Relaxed structures from a DFT study of one Sc atom on free-standing monolayer 1H-MoSe2 with a vacancy of one Mo and all its six Se neighbours

They can include metastable forms and reference structures, such as a clean host or a free molecule. Learned potentials proposed many of the starting structures, and made any amorphous part.

A slab (Mo26ScSe48, net moment 1 μB), relaxed in r2SCAN+rVV10:
75
Lattice="14.8664 8.5831 0 -14.8664 8.5831 0 0 0 17" pbc="T T F"
Se -1.583 4.766 6.75
Se 9.979 7.604 6.72
Se 1.549 4.646 6.794
Se -8.207 4.749 6.815
Se -4.885 4.699 6.827
Se 4.918 4.737 6.757
Se 8.245 4.767 6.773
Se -10.001 7.586 6.786
Se -6.606 7.622 6.809
Se 3.285 7.606 6.8
Se 6.618 7.634 6.781
Se -3.28 7.651 6.794
Se 0.007 7.672 6.799
Se -8.289 10.474 6.762
Se -4.921 10.536 6.784
Se 4.973 10.515 6.815
Se 8.375 10.495 6.818
Se -1.602 10.577 6.779
Se 1.653 10.561 6.794
Se -3.235 13.503 6.762
Se 3.312 13.456 6.798
Se -3.002 1.769 6.877
Se 0.03 13.765 7.063
Se 2.965 1.717 7.151
Mo -9.957 11.413 8.349
Mo -3.267 5.726 8.449
Mo 3.268 5.653 8.432
Mo 6.585 5.71 8.429
Mo 9.902 5.733 8.432
Mo 11.655 8.3 8.424
Mo -8.3 8.586 8.439
Mo -4.938 8.616 8.442
Mo -1.636 8.647 8.45
Mo 4.96 8.574 8.445
Mo 8.304 8.575 8.429
Mo -6.617 11.449 8.429
Mo -3.248 11.526 8.426
Mo 0.021 11.561 8.394
Mo -4.796 2.785 8.469
Mo -1.352 2.99 8.469
Mo -9.853 5.693 8.495
Mo -6.554 5.696 8.468
Mo -0.011 5.764 8.468
Mo 1.652 8.621 8.454
Mo 6.674 11.429 8.468
Mo 3.296 11.489 8.459
Mo -1.901 14.72 8.516
Mo 1.124 2.939 8.583
Mo -11.65 8.108 8.576
Mo 2.002 14.648 8.556
Sc 14.3 8.757 9.845
Se -8.178 4.733 10.138
Se -4.872 4.716 10.104
Se 4.909 4.684 10.052
Se -1.613 4.776 10.148
Se 8.24 4.766 10.082
Se 3.299 7.596 10.085
Se 6.626 7.621 10.086
Se 9.974 7.618 10.101
Se -6.602 7.651 10.09
Se -3.287 7.66 10.097
Se 0.002 7.692 10.114
Se -8.338 10.501 10.052
Se -4.923 10.544 10.078
Se 4.967 10.492 10.099
Se 8.368 10.458 10.099
Se -1.598 10.611 10.071
Se 1.621 10.578 10.081
Se -3.266 13.466 10.113
Se -2.811 1.64 10.166
Se 1.58 4.726 10.165
Se -9.922 7.584 10.202
Se -13.047 9.632 10.163
Se 3.329 13.408 10.195
Se -0.01 14.815 10.28

A slab (Mo26ScSe48, net moment 1 μB), relaxed in r2SCAN+rVV10:
75
Lattice="14.8664 8.5831 0 -14.8664 8.5831 0 0 0 17" pbc="T T F"
Se -1.576 4.736 6.735
Se 1.565 4.768 6.719
Se -9.98 7.544 6.726
Se 4.851 4.643 6.81
Se -4.874 4.661 6.785
Se -6.617 7.579 6.796
Se -3.294 7.626 6.795
Se 3.279 7.636 6.792
Se 6.606 7.572 6.807
Se 9.992 7.551 6.766
Se -0.01 7.701 6.772
Se -8.411 10.439 6.805
Se 8.375 10.431 6.789
Se -5 10.49 6.806
Se 4.976 10.488 6.794
Se -1.644 10.582 6.776
Se 1.617 10.583 6.768
Se -6.67 13.296 6.801
Se 6.657 13.293 6.781
Se -3.299 13.425 6.785
Se 3.281 13.425 6.761
Se 2.857 1.648 6.868
Se 12.006 10.223 6.942
Se -0.008 13.795 6.912
Mo 1.204 2.995 8.423
Mo -6.563 5.645 8.445
Mo -3.27 5.68 8.431
Mo 3.25 5.697 8.432
Mo -0.008 5.796 8.438
Mo -11.725 8.15 8.408
Mo -8.318 8.532 8.432
Mo 8.305 8.538 8.441
Mo -4.969 8.563 8.444
Mo -1.643 8.642 8.442
Mo 1.625 8.647 8.441
Mo 4.951 8.569 8.443
Mo -10.138 11.293 8.425
Mo 10.083 11.323 8.391
Mo 6.674 11.404 8.445
Mo -3.307 11.464 8.441
Mo 3.284 11.468 8.426
Mo -0.009 11.585 8.389
Mo 4.987 14.253 8.436
Mo 1.864 14.673 8.448
Mo -1.168 2.984 8.46
Mo 6.543 5.639 8.459
Mo 11.747 8.115 8.469
Mo -6.703 11.402 8.458
Mo -5 14.251 8.464
Mo -1.879 14.666 8.476
Sc 0.101 0.105 9.4
Se 2.424 1.401 10.118
Se -4.862 4.639 10.065
Se 4.831 4.637 10.076
Se -1.58 4.741 10.137
Se 1.569 4.749 10.126
Se -10.005 7.568 10.1
Se -6.626 7.583 10.083
Se -3.294 7.615 10.082
Se 3.275 7.628 10.084
Se 6.606 7.587 10.088
Se 9.991 7.572 10.132
Se -0.008 7.698 10.106
Se -8.427 10.423 10.08
Se 8.399 10.442 10.067
Se -4.986 10.483 10.09
Se 4.961 10.493 10.082
Se -1.618 10.596 10.075
Se 1.603 10.604 10.071
Se -6.675 13.293 10.123
Se 6.649 13.299 10.103
Se -3.268 13.413 10.117
Se 3.251 13.424 10.088
Se -2.154 1.258 10.176
Se 0.008 14.748 10.281

A slab (Mo26ScSe48, net moment 1 μB), relaxed in r2SCAN+rVV10:
75
Lattice="14.8664 8.5831 0 -14.8664 8.5831 0 0 0 17" pbc="T T F"
Se -1.59 4.852 6.48
Se 1.589 4.854 6.478
Se 4.865 4.669 6.648
Se -10.007 7.539 6.619
Se 10.007 7.536 6.614
Se -3.315 7.664 6.636
Se 3.31 7.667 6.636
Se -0.002 7.767 6.598
Se -1.639 10.628 6.641
Se 1.63 10.632 6.642
Se -3.346 13.395 6.599
Se 3.341 13.399 6.599
Se -4.872 4.664 6.656
Se -6.642 7.589 6.661
Se 6.638 7.591 6.661
Se -11.976 10.207 6.691
Se 11.957 10.21 6.696
Se -8.441 10.44 6.678
Se 8.427 10.44 6.672
Se -5.021 10.492 6.656
Se 5.013 10.496 6.656
Se -6.687 13.29 6.652
Se 6.681 13.293 6.654
Se -0.003 13.782 6.687
Mo -1.251 3.029 8.114
Mo 1.248 3.041 8.118
Mo 0.002 5.819 8.222
Mo -4.713 2.753 8.282
Mo 4.695 2.771 8.283
Mo -6.547 5.662 8.311
Mo -3.249 5.709 8.26
Mo 3.249 5.709 8.259
Mo 6.541 5.659 8.309
Mo -11.733 8.125 8.303
Mo 11.726 8.117 8.305
Mo -8.347 8.525 8.304
Mo 8.346 8.531 8.301
Mo -4.988 8.576 8.301
Mo 4.982 8.58 8.299
Mo -1.649 8.673 8.274
Mo 1.644 8.674 8.274
Mo -6.719 11.398 8.311
Mo 6.712 11.399 8.312
Mo -3.336 11.475 8.293
Mo 3.33 11.481 8.293
Mo -0.008 11.65 8.284
Mo -5.006 14.245 8.307
Mo 5 14.247 8.309
Mo -1.93 14.527 8.282
Mo 1.917 14.523 8.283
Se -2.472 1.527 9.914
Se 2.506 1.548 9.915
Se -4.834 4.671 9.923
Se -1.548 4.744 9.911
Se 4.83 4.679 9.928
Se 1.546 4.753 9.919
Se -3.288 7.641 9.921
Se 3.285 7.644 9.92
Se 6.634 7.598 9.946
Se -0.002 7.719 9.92
Se -8.46 10.444 9.926
Se 8.447 10.442 9.93
Se -5.005 10.489 9.949
Se 4.997 10.492 9.948
Se -1.63 10.612 9.929
Se 1.622 10.615 9.926
Se -0.003 13.791 9.884
Se -10.02 7.552 9.985
Se -6.637 7.596 9.951
Se 10.017 7.551 9.984
Se -6.686 13.293 9.967
Se 6.68 13.294 9.969
Se -3.325 13.398 9.986
Se 3.319 13.4 9.987
Sc 0.016 2.458 10.522

A slab (Mo26ScSe48, net moment 1 μB), relaxed in r2SCAN+rVV10:
75
Lattice="14.8664 8.5831 0 -14.8664 8.5831 0 0 0 17" pbc="T T F"
Se 1.572 4.743 6.739
Se -1.568 4.78 6.722
Se 9.975 7.555 6.725
Se -4.853 4.654 6.812
Se 4.873 4.674 6.784
Se -9.998 7.564 6.769
Se -6.61 7.584 6.809
Se -3.281 7.647 6.795
Se 3.29 7.636 6.798
Se 6.615 7.592 6.796
Se 0.008 7.711 6.775
Se -8.375 10.442 6.788
Se -4.978 10.498 6.794
Se 4.998 10.501 6.807
Se 8.408 10.451 6.806
Se -1.618 10.594 6.77
Se 1.641 10.593 6.779
Se -6.66 13.305 6.781
Se 6.667 13.308 6.803
Se -3.284 13.435 6.76
Se 3.297 13.435 6.787
Se -2.863 1.66 6.867
Se 0.005 13.805 6.911
Se 2.859 1.652 6.952
Mo -1.211 3.006 8.425
Mo -3.252 5.709 8.435
Mo 3.267 5.689 8.432
Mo 6.561 5.657 8.444
Mo 0.005 5.806 8.441
Mo 11.718 8.161 8.407
Mo 8.315 8.544 8.432
Mo -8.308 8.551 8.442
Mo -4.954 8.581 8.445
Mo 4.966 8.574 8.445
Mo -1.628 8.659 8.443
Mo 1.64 8.652 8.445
Mo -10.081 11.337 8.389
Mo 10.135 11.303 8.429
Mo -6.676 11.416 8.445
Mo -3.287 11.479 8.427
Mo 3.305 11.473 8.443
Mo 0.006 11.598 8.391
Mo -4.99 14.264 8.435
Mo -1.869 14.683 8.447
Mo 1.161 2.991 8.466
Mo -6.546 5.651 8.461
Mo -11.754 8.123 8.475
Mo 6.701 11.413 8.46
Mo 4.998 14.263 8.466
Mo 1.876 14.674 8.477
Sc -0.119 0.11 9.407
Se -2.443 1.42 10.118
Se -4.834 4.649 10.078
Se 1.577 4.75 10.14
Se 4.862 4.65 10.065
Se -1.573 4.76 10.129
Se -9.994 7.584 10.135
Se -6.61 7.6 10.09
Se -3.279 7.64 10.086
Se 3.291 7.625 10.083
Se 6.624 7.594 10.084
Se 10.001 7.579 10.1
Se 0.005 7.708 10.108
Se 8.423 10.434 10.083
Se -8.4 10.455 10.068
Se -4.963 10.505 10.083
Se 4.984 10.493 10.093
Se -1.606 10.616 10.073
Se 1.616 10.607 10.077
Se -6.651 13.311 10.102
Se 6.672 13.305 10.124
Se -3.255 13.435 10.087
Se 3.267 13.423 10.119
Se 2.129 1.256 10.185
Se -0.013 14.746 10.278

A slab (Mo26ScSe48, net moment 1 μB), relaxed in r2SCAN+rVV10:
75
Lattice="14.8664 8.5831 0 -14.8664 8.5831 0 0 0 17" pbc="T T F"
Se -9.975 7.576 6.738
Se -3.336 13.446 6.723
Se 3.355 13.419 6.72
Se -8.186 4.736 6.773
Se -4.873 4.71 6.777
Se -1.583 4.721 6.786
Se 1.551 4.727 6.769
Se 4.855 4.695 6.786
Se 8.192 4.748 6.779
Se -6.609 7.616 6.796
Se 6.603 7.608 6.793
Se 9.994 7.607 6.759
Se -3.274 7.662 6.806
Se -0.009 7.704 6.802
Se 3.262 7.651 6.808
Se -8.382 10.468 6.781
Se -4.985 10.517 6.794
Se 4.982 10.502 6.793
Se 8.365 10.47 6.769
Se -1.611 10.64 6.805
Se 1.603 10.637 6.812
Se -2.908 1.686 6.909
Se 0.006 13.855 6.863
Se 2.86 1.653 6.951
Mo -4.819 2.792 8.389
Mo 4.779 2.769 8.387
Mo -9.837 5.687 8.439
Mo -6.555 5.68 8.443
Mo -3.279 5.71 8.442
Mo 3.251 5.697 8.441
Mo 6.549 5.679 8.443
Mo 9.859 5.714 8.433
Mo 11.785 8.209 8.445
Mo -8.307 8.57 8.43
Mo -4.959 8.598 8.443
Mo 4.954 8.587 8.443
Mo 8.298 8.582 8.425
Mo -6.687 11.438 8.442
Mo 6.684 11.429 8.441
Mo -3.311 11.513 8.431
Mo 3.318 11.496 8.433
Mo -0.011 11.71 8.428
Mo 1.994 14.616 8.422
Mo -1.937 14.652 8.403
Mo -1.219 2.871 8.476
Mo 1.157 2.928 8.474
Mo -0.017 5.78 8.465
Mo -11.699 8.095 8.465
Mo -1.633 8.681 8.459
Mo 1.62 8.672 8.459
Sc 0.035 17.006 9.411
Se -8.19 4.735 10.107
Se -4.875 4.681 10.075
Se -1.61 4.701 10.118
Se 1.571 4.72 10.134
Se 4.854 4.666 10.066
Se 8.202 4.753 10.1
Se -9.966 7.577 10.137
Se -6.619 7.623 10.081
Se 3.277 7.643 10.089
Se 6.617 7.617 10.081
Se 10.009 7.632 10.084
Se -3.288 7.654 10.091
Se -0.009 7.71 10.123
Se -8.409 10.47 10.063
Se -4.979 10.524 10.082
Se 4.977 10.508 10.084
Se 8.391 10.469 10.071
Se -1.62 10.661 10.082
Se 1.609 10.656 10.077
Se 3.334 13.426 10.125
Se -3.301 13.457 10.096
Se 0.007 14.334 10.116
Se -12.717 9.799 10.184
Se 12.765 9.781 10.28

A slab (Mo26ScSe48, net moment 1 μB), relaxed in r2SCAN+rVV10:
75
Lattice="14.8664 8.5831 0 -14.8664 8.5831 0 0 0 17" pbc="T T F"
Se -2.996 1.73 6.836
Se 2.994 1.729 6.836
Se -1.604 4.669 6.829
Se 1.602 4.669 6.829
Se -10.023 7.637 6.829
Se 10.021 7.637 6.829
Se -3.242 13.444 6.829
Se 3.24 13.444 6.829
Se -0.001 13.708 6.836
Se -4.9 4.691 6.87
Se 4.898 4.69 6.871
Se -8.245 4.76 6.851
Se 8.243 4.76 6.851
Se -6.616 7.611 6.862
Se -3.285 7.633 6.862
Se -0.001 7.647 6.851
Se 3.283 7.633 6.862
Se 6.614 7.611 6.862
Se -8.356 10.481 6.871
Se -4.969 10.506 6.862
Se 4.967 10.506 6.862
Se 8.354 10.481 6.87
Se -1.613 10.579 6.871
Se 1.611 10.579 6.871
Mo -1.345 2.749 8.446
Mo 1.343 2.748 8.446
Mo -11.816 8.373 8.445
Mo 11.813 8.373 8.446
Mo -1.709 14.629 8.446
Mo 1.707 14.629 8.446
Mo -4.779 2.759 8.493
Mo 4.777 2.759 8.493
Mo -9.94 5.738 8.486
Mo -6.582 5.685 8.509
Mo -3.265 5.68 8.494
Mo -0.001 5.69 8.486
Mo 3.263 5.68 8.494
Mo 6.58 5.685 8.509
Mo 9.938 5.738 8.486
Mo -8.317 8.57 8.494
Mo -4.956 8.583 8.511
Mo -1.634 8.625 8.509
Mo 1.632 8.624 8.509
Mo 4.955 8.583 8.511
Mo 8.315 8.57 8.494
Mo -6.654 11.44 8.509
Mo 6.652 11.44 8.509
Mo -3.288 11.5 8.494
Mo 3.286 11.5 8.494
Mo -0.001 11.649 8.493
Sc 0 0 9.247
Se -1.592 4.625 10.114
Se 1.59 4.625 10.114
Se -4.883 4.683 10.14
Se 4.881 4.683 10.14
Se -10.067 7.648 10.114
Se 10.065 7.648 10.114
Se -8.371 10.47 10.14
Se 8.369 10.47 10.14
Se -1.616 10.597 10.14
Se 1.614 10.597 10.14
Se -3.211 13.476 10.114
Se 3.209 13.476 10.114
Se -2.796 1.614 10.171
Se 2.793 1.613 10.171
Se -8.265 4.771 10.152
Se 8.263 4.771 10.152
Se -6.631 7.619 10.152
Se -3.283 7.615 10.152
Se -0.001 7.624 10.152
Se 3.281 7.615 10.152
Se 6.63 7.618 10.152
Se -4.955 10.516 10.152
Se 4.953 10.516 10.152
Se -0.001 13.939 10.171

A slab (Mo26ScSe48, net moment 1 μB), relaxed in r2SCAN+rVV10:
75
Lattice="14.8664 8.5831 0 -14.8664 8.5831 0 0 0 17" pbc="T T F"
Se -1.588 4.643 6.847
Se -8.161 4.726 6.838
Se 1.593 4.672 6.845
Se 8.154 4.72 6.833
Se -9.935 7.575 6.814
Se 9.905 7.56 6.805
Se -3.382 13.431 6.779
Se 3.373 13.429 6.779
Se -4.838 4.657 6.864
Se 4.843 4.666 6.862
Se -6.579 7.592 6.853
Se -3.253 7.644 6.858
Se 6.57 7.592 6.851
Se -0.004 7.675 6.856
Se 3.25 7.652 6.857
Se -11.928 10.227 6.866
Se 11.944 10.193 6.881
Se -8.371 10.447 6.862
Se 8.377 10.444 6.864
Se -4.974 10.498 6.855
Se 4.975 10.502 6.858
Se -1.595 10.69 6.878
Se 1.597 10.684 6.87
Se -0.004 14.236 6.915
Mo -1.327 2.777 8.5
Mo 1.398 2.802 8.5
Mo -9.822 5.692 8.5
Mo -6.517 5.659 8.5
Mo -3.228 5.685 8.5
Mo -0.002 5.701 8.5
Mo 3.237 5.694 8.5
Mo 6.517 5.659 8.5
Mo 9.802 5.683 8.5
Mo -11.633 8.227 8.5
Mo 11.598 8.188 8.5
Mo -8.275 8.543 8.5
Mo 8.259 8.537 8.5
Mo -4.935 8.577 8.5
Mo 4.932 8.579 8.5
Mo -1.621 8.684 8.5
Mo 1.614 8.686 8.5
Mo -10.099 11.31 8.5
Mo 10.11 11.307 8.5
Mo -6.681 11.415 8.5
Mo 6.685 11.419 8.5
Mo -3.328 11.518 8.5
Mo 3.314 11.517 8.5
Mo 0.013 11.806 8.5
Mo -2.071 14.616 8.5
Mo 2.054 14.596 8.5
Sc -0.009 16.619 8.501
Se -4.838 4.657 10.136
Se 4.843 4.666 10.138
Se -6.579 7.592 10.147
Se -3.253 7.644 10.142
Se 6.571 7.592 10.149
Se -0.004 7.674 10.145
Se 3.25 7.651 10.143
Se -11.928 10.227 10.134
Se 11.945 10.192 10.119
Se -8.371 10.447 10.138
Se 8.377 10.444 10.137
Se -4.974 10.498 10.145
Se 4.975 10.502 10.142
Se -1.596 10.69 10.122
Se 1.597 10.684 10.13
Se -0.004 14.242 10.086
Se -1.588 4.643 10.153
Se -8.161 4.726 10.163
Se 1.593 4.672 10.154
Se 8.154 4.72 10.167
Se -9.935 7.575 10.186
Se 9.905 7.56 10.194
Se -3.381 13.431 10.221
Se 3.372 13.429 10.221

A slab (Mo26Se48, net moment 2 μB), relaxed in r2SCAN+rVV10:
74
Lattice="14.8664 8.5831 0 -14.8664 8.5831 0 0 0 17" pbc="T T F"
Se -1.593 4.678 6.839
Se 1.618 4.714 6.824
Se -9.964 7.579 6.821
Se -1.654 10.483 6.811
Se 1.647 10.51 6.811
Se -3.283 13.403 6.784
Se 3.225 13.501 6.817
Se -4.906 4.67 6.892
Se 4.916 4.688 6.882
Se -6.619 7.586 6.872
Se -3.299 7.572 6.868
Se 0.005 7.621 6.862
Se 3.318 7.607 6.864
Se 6.647 7.612 6.89
Se 10.041 7.589 6.852
Se -11.873 10.297 6.913
Se 8.344 10.448 6.888
Se -8.339 10.456 6.876
Se -4.966 10.472 6.87
Se 4.945 10.515 6.879
Se -6.617 13.329 6.877
Se 6.616 13.321 6.882
Se 11.887 10.3 6.961
Se 0.007 13.584 7.065
Mo -0.018 11.454 8.406
Mo -1.342 2.906 8.526
Mo 1.382 2.933 8.506
Mo -6.584 5.674 8.531
Mo -3.255 5.651 8.526
Mo 0.009 5.691 8.517
Mo 3.278 5.683 8.518
Mo 6.59 5.68 8.53
Mo 11.739 8.208 8.527
Mo -11.662 8.251 8.478
Mo -8.299 8.546 8.516
Mo -4.956 8.544 8.518
Mo 8.355 8.543 8.535
Mo -1.655 8.581 8.507
Mo 1.662 8.597 8.504
Mo 4.961 8.582 8.521
Mo -10.035 11.348 8.515
Mo 10.022 11.341 8.536
Mo -6.642 11.415 8.521
Mo 6.64 11.417 8.53
Mo -3.266 11.47 8.486
Mo 3.231 11.523 8.488
Mo -4.923 14.276 8.533
Mo 4.926 14.293 8.529
Mo -1.909 14.499 8.479
Mo 1.86 14.708 8.483
Se -0.331 16.425 8.608
Se -11.896 10.272 10.092
Se 11.876 10.302 10.102
Se -4.935 10.483 10.146
Se -1.614 10.543 10.128
Se 4.909 10.525 10.149
Se 1.597 10.565 10.121
Se -4.902 4.678 10.171
Se -1.587 4.683 10.209
Se 1.616 4.704 10.202
Se 4.905 4.68 10.162
Se -10.005 7.596 10.191
Se -6.622 7.599 10.175
Se -3.289 7.59 10.166
Se 0.008 7.634 10.156
Se 3.302 7.616 10.165
Se 6.636 7.613 10.17
Se 10.05 7.58 10.216
Se 8.338 10.45 10.181
Se -8.342 10.453 10.162
Se -6.614 13.317 10.181
Se 6.608 13.321 10.182
Se -3.202 13.386 10.212
Se 3.132 13.491 10.181
